Relaxed structures: Fm-3m PaN(111) on Im-3m W(110)

5 cells of PaN(111) on 8 of W(110), with [1-21] along [001]; the film is strained by +4.5% and +2.4% in the plane and −5.1% along its normal. The learned potential PET-MAD placed the film on the substrate, for up to three pairs of terminations. DFT then relaxed up to 6 Å on each side of the interface, with the rest of the substrate held and the rest of the film rigid, and the same atoms of each slab alone.

The interface (25 N, 25 Pa and 48 W atoms), relaxed in r2SCAN+rVV10:
98
Lattice="-3.6475 -5.1584 0 5.4713 -7.7376 0 0 0 40.32" pbc="T T F"
W -0.911 -9.024 7.447
W 1.825 -9.024 7.447
W -1.823 -6.445 7.447
W 0.913 -6.445 7.447
W 3.648 -6.445 7.447
W -2.735 -3.866 7.447
W 0.001 -3.866 7.447
W -0.911 -1.287 7.447
W 0.913 -10.315 9.598
W 0.001 -7.736 9.598
W 2.737 -7.736 9.598
W -3.646 -5.157 9.598
W -0.911 -5.157 9.598
W 1.825 -5.157 9.598
W -1.823 -2.578 9.598
W 0.913 -2.578 9.598
W 1.824 -9.027 11.826
W -1.824 -6.448 11.826
W 0.912 -6.448 11.826
W 3.647 -6.448 11.826
W -2.736 -3.869 11.826
W 0 -3.869 11.826
W 2.736 -3.869 11.826
W -0.912 -1.29 11.826
W 0.91 -10.319 14.052
W 3.645 -10.318 14.057
W -0.001 -7.74 14.056
W 2.734 -7.738 14.063
W -0.913 -5.157 14.059
W 1.822 -5.16 14.063
W 0.912 -2.581 14.059
W -0.002 -0.003 14.063
W 2.736 -11.603 16.286
W -0.908 -9.026 16.287
W 1.816 -9.036 16.279
W -1.825 -6.454 16.29
W 3.646 -6.452 16.289
W 0.906 -6.44 16.292
W -0.006 -3.87 16.29
W -0.905 -1.293 16.292
W 2.761 -7.704 18.435
W 0.917 -10.305 18.544
W 3.604 -10.315 18.529
W 0.015 -7.771 18.53
W 1.768 -5.175 18.48
W -0.931 -5.1 18.507
W 0.972 -2.575 18.512
W 0.007 -0.061 18.482
Pa 2.226 -8.422 21.027
Pa 1.951 -11.88 21.076
Pa -0.73 -6.319 21.072
Pa 2.71 -4.685 21.076
Pa -0.269 -2.767 21.072
N 3.183 -10.202 22.413
N 0.228 -8.114 22.414
N 3.486 -6.645 22.404
N -2.77 -6.115 22.44
N 0.594 -4.629 22.44
Pa 1.064 -10.067 23.791
Pa 4.341 -8.519 23.789
Pa 1.431 -6.461 23.79
Pa -1.497 -4.404 23.794
Pa 1.784 -2.856 23.794
N 1.9 -11.967 25.171
N 2.27 -8.361 25.179
N -0.648 -6.299 25.166
N 2.641 -4.752 25.171
N -0.284 -2.687 25.166
Pa 3.113 -10.262 26.548
Pa 0.195 -8.198 26.548
Pa 3.478 -6.651 26.548
Pa -2.723 -6.135 26.548
Pa 0.56 -4.587 26.548
N 1.052 -10.092 27.895
N 4.335 -8.544 27.895
N 1.417 -6.481 27.895
N -1.501 -4.417 27.895
N 1.782 -2.87 27.895
Pa 1.899 -12.004 29.286
Pa 2.264 -8.393 29.286
Pa -0.654 -6.329 29.286
Pa 2.629 -4.782 29.286
Pa -0.29 -2.719 29.286
N 3.109 -10.288 30.547
N 0.191 -8.225 30.547
N 3.473 -6.677 30.547
N -2.727 -6.161 30.547
N 0.555 -4.614 30.547
Pa 1.055 -10.109 32.15
Pa 4.338 -8.562 32.15
Pa 1.42 -6.498 32.15
Pa -1.499 -4.435 32.15
Pa 1.784 -2.888 32.15
N 1.904 -11.998 32.943
N 2.269 -8.387 32.943
N -0.649 -6.324 32.943
N 2.634 -4.776 32.943
N -0.284 -2.713 32.943

The strained slab of Fm-3m PaN(111) alone (25 N and 25 Pa atoms), relaxed in r2SCAN+rVV10:
50
Lattice="-3.6475 -5.1584 0 5.4713 -7.7376 0 0 0 25.6" pbc="T T F"
Pa 1.868 -12.036 6.815
Pa 2.233 -8.426 6.815
Pa -0.685 -6.362 6.815
Pa 2.599 -4.814 6.815
Pa -0.319 -2.752 6.815
N 3.093 -10.3 8.081
N 0.174 -8.236 8.081
N 3.455 -6.691 8.081
N -2.745 -6.174 8.081
N 0.538 -4.627 8.081
Pa 1.019 -10.136 9.5
Pa 4.302 -8.588 9.502
Pa 1.384 -6.525 9.502
Pa -1.534 -4.462 9.501
Pa 1.749 -2.914 9.501
N 1.869 -12.031 10.879
N 2.233 -8.421 10.88
N -0.685 -6.357 10.879
N 2.599 -4.809 10.879
N -0.32 -2.746 10.879
Pa 3.079 -10.318 12.261
Pa 0.161 -8.255 12.261
Pa 3.444 -6.707 12.261
Pa -2.757 -6.191 12.261
Pa 0.526 -4.644 12.261
N 1.018 -10.148 13.608
N 4.301 -8.6 13.608
N 1.383 -6.537 13.608
N -1.535 -4.474 13.608
N 1.748 -2.926 13.608
Pa 1.865 -12.06 14.998
Pa 2.23 -8.449 14.998
Pa -0.688 -6.386 14.998
Pa 2.595 -4.838 14.998
Pa -0.324 -2.775 14.998
N 3.075 -10.344 16.26
N 0.157 -8.281 16.26
N 3.439 -6.733 16.26
N -2.761 -6.217 16.26
N 0.521 -4.67 16.26
Pa 1.021 -10.166 17.862
Pa 4.304 -8.618 17.862
Pa 1.386 -6.555 17.862
Pa -1.533 -4.491 17.862
Pa 1.75 -2.944 17.862
N 1.87 -12.054 18.656
N 2.235 -8.443 18.656
N -0.683 -6.38 18.656
N 2.6 -4.832 18.656
N -0.318 -2.769 18.656
